Relaxed structures from a DFT study of MoH2Cp2 adsorbed on Si-terminated Mo3Si(110)

They can include metastable forms and reference structures, such as a clean host or a free molecule. Learned potentials proposed many of the starting structures, and made any amorphous part.

A slab (C10H12Mo73Si36), relaxed in rev-vdW-DF2 with the first 48 atoms held:
131
Lattice="14.6733 0 0 -4.8911 13.8341 0 0 0 25" pbc="T T F"
Si 7.337 0 6
Si 3.261 1.153 6
Si -0.815 2.306 6
Si 9.782 3.459 6
Si 5.706 4.611 6
Si 1.63 5.764 6
Si -2.446 6.917 6
Si 8.152 8.07 6
Si 4.076 9.223 6
Si 0 10.376 6
Si -4.076 11.528 6
Si 6.522 12.681 6
Mo 0.815 0.288 6.865
Mo 9.782 0.865 6.865
Mo 7.337 2.594 6.865
Mo 1.63 3.17 6.865
Mo -0.815 4.9 6.865
Mo 8.152 5.476 6.865
Mo 5.706 7.205 6.865
Mo 0 7.782 6.865
Mo -2.446 9.511 6.865
Mo 6.521 10.087 6.865
Mo 4.076 11.817 6.865
Mo -1.63 12.393 6.865
Mo 5.299 0.576 7.729
Mo 12.635 0.576 7.729
Mo 4.484 2.882 7.729
Mo 11.82 2.882 7.729
Mo 3.668 5.188 7.729
Mo 11.005 5.188 7.729
Mo 2.853 7.493 7.729
Mo 10.19 7.493 7.729
Mo 2.038 9.799 7.729
Mo 9.375 9.799 7.729
Mo 1.223 12.105 7.729
Mo 8.559 12.105 7.729
Mo 8.152 0.288 8.594
Mo 2.446 0.865 8.594
Mo 0 2.594 8.594
Mo 8.967 3.17 8.594
Mo 6.522 4.9 8.594
Mo 0.815 5.476 8.594
Mo -1.63 7.205 8.594
Mo 7.337 7.782 8.594
Mo 4.891 9.511 8.594
Mo -0.815 10.087 8.594
Mo -3.261 11.817 8.594
Mo 5.706 12.393 8.594
Si 6.54 2.313 9.438
Si 2.435 3.456 9.43
Si -1.617 4.612 9.438
Si 8.953 5.76 9.441
Si 4.911 6.923 9.438
Si 0.802 8.064 9.43
Si -3.251 9.23 9.438
Si 3.264 11.53 9.416
Si -0.828 12.677 9.427
Si 0.014 0.004 9.45
Si 10.585 1.142 9.452
Si 7.32 10.377 9.451
Mo 4.175 1.478 10.319
Mo 12.952 1.954 10.315
Mo 10.701 3.752 10.326
Mo 4.8 4.291 10.32
Mo 2.546 6.088 10.317
Mo 11.311 6.592 10.316
Mo 9.05 8.42 10.327
Mo 3.164 8.899 10.319
Mo 0.91 10.697 10.317
Mo 9.671 11.232 10.316
Mo 7.437 13.005 10.316
Mo 1.533 13.511 10.319
Mo 0.421 4.047 11.147
Mo 5.268 10.927 11.127
Mo -2.023 10.95 11.146
Mo 4.444 13.257 11.127
Mo 1.235 1.734 11.152
Mo 8.561 1.734 11.175
Mo 7.753 4.039 11.168
Mo -0.403 6.346 11.157
Mo 6.938 6.343 11.169
Mo -1.218 8.644 11.157
Mo 6.118 8.644 11.174
Mo -2.841 13.262 11.154
Mo 5.779 2.045 12.11
Mo 3.189 3.723 12.107
Mo 12.307 4.362 12.105
Mo 9.707 6.026 12.112
Mo 4.152 6.654 12.109
Mo 1.552 8.331 12.106
Mo 10.683 8.955 12.106
Mo 2.513 11.264 12.102
Mo -0.077 12.94 12.104
Mo 11.344 1.373 12.212
Mo 8.058 10.673 12.214
Mo 9.095 13.592 12.224
Si 13.782 2.333 12.633
Si 10.555 11.461 12.635
Si 6.465 12.661 12.575
Si 3.34 1.182 12.692
Si 9.883 3.472 12.708
Si 5.631 4.584 12.692
Si 1.712 5.794 12.688
Si 12.153 6.891 12.686
Si 8.239 8.123 12.709
Si 3.993 9.191 12.693
Si 0.077 10.401 12.689
Si 2.362 13.806 12.693
H 0.465 0.168 13.896
H 11.725 0.782 14.083
H 7.976 11.384 14.088
H 4.582 11.956 14.346
C 9.516 13.748 14.717
Mo 7.442 13.013 14.791
C 5.266 12.223 15.15
H 13.567 1.922 15.263
H 10.126 11.662 15.277
H 9.714 0.558 15.486
C 13.821 0.911 15.587
H 6.329 10.295 15.566
C 9.686 12.609 15.594
C 6.175 11.343 15.811
C 5.38 13.502 15.77
C 6.318 13.397 16.84
C 6.806 12.066 16.866
C 14.1 0.537 16.968
C 9.665 13.084 16.972
H 11.5 0.365 17.511
H 7.537 11.667 17.561
H 13.884 1.16 17.834
H 9.889 12.471 17.843

A slab (C10H12Mo73Si36), relaxed in rev-vdW-DF2 with the first 48 atoms held:
131
Lattice="14.6733 0 0 -4.8911 13.8341 0 0 0 25" pbc="T T F"
Si 7.337 0 6
Si 3.261 1.153 6
Si -0.815 2.306 6
Si 9.782 3.459 6
Si 5.706 4.611 6
Si 1.63 5.764 6
Si -2.446 6.917 6
Si 8.152 8.07 6
Si 4.076 9.223 6
Si 0 10.376 6
Si -4.076 11.528 6
Si 6.522 12.681 6
Mo 0.815 0.288 6.865
Mo 9.782 0.865 6.865
Mo 7.337 2.594 6.865
Mo 1.63 3.17 6.865
Mo -0.815 4.9 6.865
Mo 8.152 5.476 6.865
Mo 5.706 7.205 6.865
Mo 0 7.782 6.865
Mo -2.446 9.511 6.865
Mo 6.521 10.087 6.865
Mo 4.076 11.817 6.865
Mo -1.63 12.393 6.865
Mo 5.299 0.576 7.729
Mo 12.635 0.576 7.729
Mo 4.484 2.882 7.729
Mo 11.82 2.882 7.729
Mo 3.668 5.188 7.729
Mo 11.005 5.188 7.729
Mo 2.853 7.493 7.729
Mo 10.19 7.493 7.729
Mo 2.038 9.799 7.729
Mo 9.375 9.799 7.729
Mo 1.223 12.105 7.729
Mo 8.559 12.105 7.729
Mo 8.152 0.288 8.594
Mo 2.446 0.865 8.594
Mo 0 2.594 8.594
Mo 8.967 3.17 8.594
Mo 6.522 4.9 8.594
Mo 0.815 5.476 8.594
Mo -1.63 7.205 8.594
Mo 7.337 7.782 8.594
Mo 4.891 9.511 8.594
Mo -0.815 10.087 8.594
Mo -3.261 11.817 8.594
Mo 5.706 12.393 8.594
Si 0.019 0.005 9.437
Si 10.586 1.149 9.431
Si 6.536 2.312 9.433
Si 2.428 3.459 9.441
Si -1.612 4.614 9.435
Si 8.949 5.758 9.429
Si 4.904 6.923 9.435
Si -3.24 9.231 9.439
Si 7.326 10.373 9.431
Si 3.278 11.53 9.433
Si -0.832 12.673 9.442
Si 0.808 8.07 9.452
Mo 4.169 1.479 10.315
Mo 12.95 1.981 10.32
Mo 10.695 3.779 10.315
Mo 4.79 4.289 10.318
Mo 2.527 6.111 10.328
Mo 11.312 6.593 10.302
Mo 9.066 8.395 10.316
Mo 3.157 8.893 10.322
Mo 0.903 10.675 10.313
Mo 9.692 11.207 10.323
Mo 7.439 13.005 10.319
Mo 1.533 13.515 10.311
Mo 1.225 1.731 11.162
Mo 8.565 1.73 11.158
Mo 0.408 4.038 11.165
Mo 7.745 4.033 11.158
Mo -0.403 6.346 11.161
Mo 6.935 6.339 11.158
Mo -1.214 8.647 11.178
Mo 6.125 8.648 11.151
Mo -2.031 10.948 11.177
Mo 5.313 10.954 11.152
Mo -2.848 13.256 11.164
Mo 4.498 13.266 11.154
Mo 2.539 11.277 12.03
Mo 11.341 1.414 12.108
Mo 5.778 2.042 12.101
Mo 3.192 3.722 12.119
Mo 12.3 4.343 12.106
Mo 9.695 6.019 12.096
Mo 4.177 6.659 12.092
Mo 10.664 8.956 12.111
Mo 8.076 10.634 12.105
Mo -0.061 12.943 12.111
Mo 9.044 13.572 12.112
Mo 1.515 8.343 12.269
Si 3.342 1.178 12.69
Si 13.784 2.278 12.691
Si 9.861 3.485 12.687
Si 5.633 4.583 12.686
Si 1.73 5.795 12.695
Si 12.118 6.867 12.652
Si 8.231 8.096 12.687
Si 4.006 9.181 12.658
Si 0.081 10.425 12.749
Si 10.521 11.498 12.695
Si 6.604 12.709 12.69
Si 2.375 13.808 12.675
H -0.436 6.903 14.272
H 1.572 8.438 14.279
H 2.861 11.051 14.391
H -0.126 10.408 14.6
H -2.104 8.968 14.672
C -0.551 7.45 15.204
C -1.43 8.546 15.416
C 2.484 10.772 15.376
Mo 0.758 9.325 15.681
H 0.984 12.381 15.801
H 3.749 8.966 15.851
C 1.518 11.494 16.135
C 2.975 9.667 16.151
C 0.204 7.223 16.39
H 0.935 6.433 16.538
C -1.239 9.026 16.741
H -1.787 9.838 17.21
C -0.234 8.197 17.35
C 2.277 9.71 17.387
C 1.377 10.825 17.373
H 2.397 9.004 18.205
H 0.685 11.093 18.168
H 0.105 8.275 18.379

A slab (C10H12Mo73Si36), relaxed in rev-vdW-DF2 with the first 48 atoms held:
131
Lattice="14.6733 0 0 -4.8911 13.8341 0 0 0 25" pbc="T T F"
Si 7.337 0 6
Si 3.261 1.153 6
Si -0.815 2.306 6
Si 9.782 3.459 6
Si 5.706 4.611 6
Si 1.63 5.764 6
Si -2.446 6.917 6
Si 8.152 8.07 6
Si 4.076 9.223 6
Si 0 10.376 6
Si -4.076 11.528 6
Si 6.522 12.681 6
Mo 0.815 0.288 6.865
Mo 9.782 0.865 6.865
Mo 7.337 2.594 6.865
Mo 1.63 3.17 6.865
Mo -0.815 4.9 6.865
Mo 8.152 5.476 6.865
Mo 5.706 7.205 6.865
Mo 0 7.782 6.865
Mo -2.446 9.511 6.865
Mo 6.521 10.087 6.865
Mo 4.076 11.817 6.865
Mo -1.63 12.393 6.865
Mo 5.299 0.576 7.729
Mo 12.635 0.576 7.729
Mo 4.484 2.882 7.729
Mo 11.82 2.882 7.729
Mo 3.668 5.188 7.729
Mo 11.005 5.188 7.729
Mo 2.853 7.493 7.729
Mo 10.19 7.493 7.729
Mo 2.038 9.799 7.729
Mo 9.375 9.799 7.729
Mo 1.223 12.105 7.729
Mo 8.559 12.105 7.729
Mo 8.152 0.288 8.594
Mo 2.446 0.865 8.594
Mo 0 2.594 8.594
Mo 8.967 3.17 8.594
Mo 6.522 4.9 8.594
Mo 0.815 5.476 8.594
Mo -1.63 7.205 8.594
Mo 7.337 7.782 8.594
Mo 4.891 9.511 8.594
Mo -0.815 10.087 8.594
Mo -3.261 11.817 8.594
Mo 5.706 12.393 8.594
Si 0.017 0.004 9.435
Si 10.58 1.146 9.435
Si 6.532 2.308 9.431
Si 2.431 3.454 9.434
Si -1.617 4.624 9.439
Si 8.956 5.767 9.414
Si 4.908 6.926 9.442
Si 0.799 8.061 9.444
Si 7.314 10.359 9.441
Si 3.275 11.533 9.436
Si -0.826 12.68 9.428
Si -3.254 9.223 9.456
Mo 4.173 1.475 10.32
Mo 12.949 1.976 10.309
Mo 10.683 3.785 10.309
Mo 4.79 4.288 10.319
Mo 2.54 6.087 10.325
Mo 11.325 6.621 10.334
Mo 9.051 8.388 10.333
Mo 3.167 8.896 10.325
Mo 0.912 10.692 10.319
Mo 9.691 11.188 10.292
Mo 7.431 13 10.312
Mo 1.533 13.507 10.32
Mo -2.018 10.961 11.146
Mo 1.227 1.735 11.159
Mo 8.549 1.723 11.157
Mo 0.412 4.037 11.158
Mo 7.73 4.024 11.15
Mo -0.402 6.342 11.181
Mo 6.925 6.34 11.152
Mo -1.225 8.638 11.173
Mo 6.117 8.639 11.187
Mo 5.294 10.947 11.165
Mo -2.842 13.269 11.151
Mo 4.483 13.254 11.162
Mo 11.343 1.42 12.1
Mo 5.779 2.041 12.11
Mo 3.188 3.719 12.114
Mo 12.321 4.326 12.073
Mo 9.604 5.967 12.077
Mo 4.153 6.655 12.115
Mo 1.564 8.332 12.121
Mo 8.076 10.65 12.08
Mo 2.513 11.263 12.111
Mo -0.075 12.943 12.112
Mo 9.027 13.582 12.104
Mo 10.75 8.973 12.225
Si 10.504 11.556 12.625
Si 3.338 1.18 12.692
Si 13.788 2.274 12.685
Si 9.857 3.473 12.68
Si 5.626 4.581 12.688
Si 1.718 5.789 12.697
Si 12.135 6.821 12.742
Si 8.265 8.094 12.739
Si 3.993 9.197 12.698
Si 0.077 10.402 12.694
Si 6.597 12.709 12.685
Si 2.366 13.801 12.69
H -2.768 9.746 13.679
H 9.956 5.907 13.931
H 11.615 6.693 14.463
Mo 10.038 7.586 14.532
C -3.168 9.329 14.68
H -1.224 8.186 15.047
H 7.078 7.214 15.254
H 10.061 11.001 15.259
C -1.916 8.954 15.393
C -3.687 10.471 15.475
H 8.654 5.066 15.64
C 8.065 7.226 15.71
C 8.885 6.084 15.945
C 8.742 8.366 16.255
H 8.369 9.386 16.263
C -1.753 9.765 16.483
C -2.849 10.706 16.532
C 10.06 6.507 16.632
C 9.974 7.91 16.828
H 10.883 5.867 16.939
H -0.931 9.719 17.196
H 10.725 8.532 17.305
H -2.985 11.473 17.294

A slab (C10H12Mo73Si36), relaxed in rev-vdW-DF2 with the first 48 atoms held:
131
Lattice="14.6733 0 0 -4.8911 13.8341 0 0 0 25" pbc="T T F"
Si 7.337 0 6
Si 3.261 1.153 6
Si -0.815 2.306 6
Si 9.782 3.459 6
Si 5.706 4.611 6
Si 1.63 5.764 6
Si -2.446 6.917 6
Si 8.152 8.07 6
Si 4.076 9.223 6
Si 0 10.376 6
Si -4.076 11.528 6
Si 6.522 12.681 6
Mo 0.815 0.288 6.865
Mo 9.782 0.865 6.865
Mo 7.337 2.594 6.865
Mo 1.63 3.17 6.865
Mo -0.815 4.9 6.865
Mo 8.152 5.476 6.865
Mo 5.706 7.205 6.865
Mo 0 7.782 6.865
Mo -2.446 9.511 6.865
Mo 6.521 10.087 6.865
Mo 4.076 11.817 6.865
Mo -1.63 12.393 6.865
Mo 5.299 0.576 7.729
Mo 12.635 0.576 7.729
Mo 4.484 2.882 7.729
Mo 11.82 2.882 7.729
Mo 3.668 5.188 7.729
Mo 11.005 5.188 7.729
Mo 2.853 7.493 7.729
Mo 10.19 7.493 7.729
Mo 2.038 9.799 7.729
Mo 9.375 9.799 7.729
Mo 1.223 12.105 7.729
Mo 8.559 12.105 7.729
Mo 8.152 0.288 8.594
Mo 2.446 0.865 8.594
Mo 0 2.594 8.594
Mo 8.967 3.17 8.594
Mo 6.522 4.9 8.594
Mo 0.815 5.476 8.594
Mo -1.63 7.205 8.594
Mo 7.337 7.782 8.594
Mo 4.891 9.511 8.594
Mo -0.815 10.087 8.594
Mo -3.261 11.817 8.594
Mo 5.706 12.393 8.594
Si 10.582 1.145 9.437
Si 6.536 2.31 9.437
Si 2.432 3.455 9.435
Si -1.616 4.618 9.437
Si 8.946 5.764 9.44
Si 4.907 6.918 9.438
Si 0.802 8.064 9.43
Si -3.252 9.225 9.44
Si 7.326 10.369 9.43
Si 3.275 11.535 9.433
Si -0.83 12.68 9.436
Si -4.875 13.832 9.439
Mo 4.171 1.476 10.321
Mo 12.946 1.984 10.312
Mo 10.693 3.784 10.317
Mo 4.796 4.29 10.322
Mo 2.542 6.09 10.321
Mo 11.318 6.613 10.311
Mo 9.054 8.397 10.328
Mo 3.16 8.9 10.318
Mo 0.913 10.7 10.319
Mo 9.693 11.187 10.312
Mo 7.434 12.984 10.32
Mo 1.533 13.51 10.321
Mo 6.1 8.647 11.147
Mo 1.227 1.732 11.159
Mo 8.556 1.73 11.163
Mo 0.411 4.035 11.161
Mo 7.74 4.032 11.161
Mo -0.399 6.34 11.156
Mo 6.922 6.341 11.175
Mo -1.209 8.649 11.158
Mo -2.032 10.951 11.152
Mo 5.289 10.956 11.161
Mo -2.848 13.262 11.167
Mo 4.479 13.258 11.162
Mo 11.348 1.417 12.105
Mo 5.78 2.042 12.112
Mo 3.184 3.724 12.112
Mo 12.298 4.35 12.108
Mo 9.712 6.021 12.077
Mo 4.15 6.656 12.111
Mo 1.561 8.335 12.114
Mo 2.512 11.265 12.113
Mo -0.077 12.945 12.111
Mo 9.048 13.581 12.098
Mo 10.714 8.964 12.198
Mo 7.988 10.614 12.152
Si 10.492 11.498 12.646
Si 3.341 1.187 12.693
Si 13.782 2.282 12.683
Si 9.858 3.487 12.686
Si 5.624 4.579 12.694
Si 1.708 5.794 12.691
Si 12.174 6.884 12.675
Si 8.192 8.107 12.695
Si 3.995 9.196 12.688
Si 0.074 10.405 12.691
Si 6.596 12.716 12.692
Si 2.366 13.806 12.692
H 7.962 10.527 14.038
H 11.053 9.355 14.108
Mo 9.351 9.437 14.569
H 9.31 12.166 14.655
H 9.91 6.421 14.831
H 7.347 7.216 15.273
C 9.598 7.279 15.425
H -2.816 11.672 15.445
C 8.244 7.705 15.648
C 9.582 11.585 15.551
C -3.718 11.788 16.047
H 11.547 8.043 16.229
C 10.463 8.111 16.19
C 8.294 8.808 16.546
H 7.628 11.939 16.652
C 8.717 11.912 16.696
C 9.662 9.053 16.879
H 7.444 9.378 16.91
C -3.776 12.148 17.368
H 10.025 9.841 17.529
C 9.504 12.236 17.767
H -2.925 12.352 18.017
H 9.155 12.53 18.757
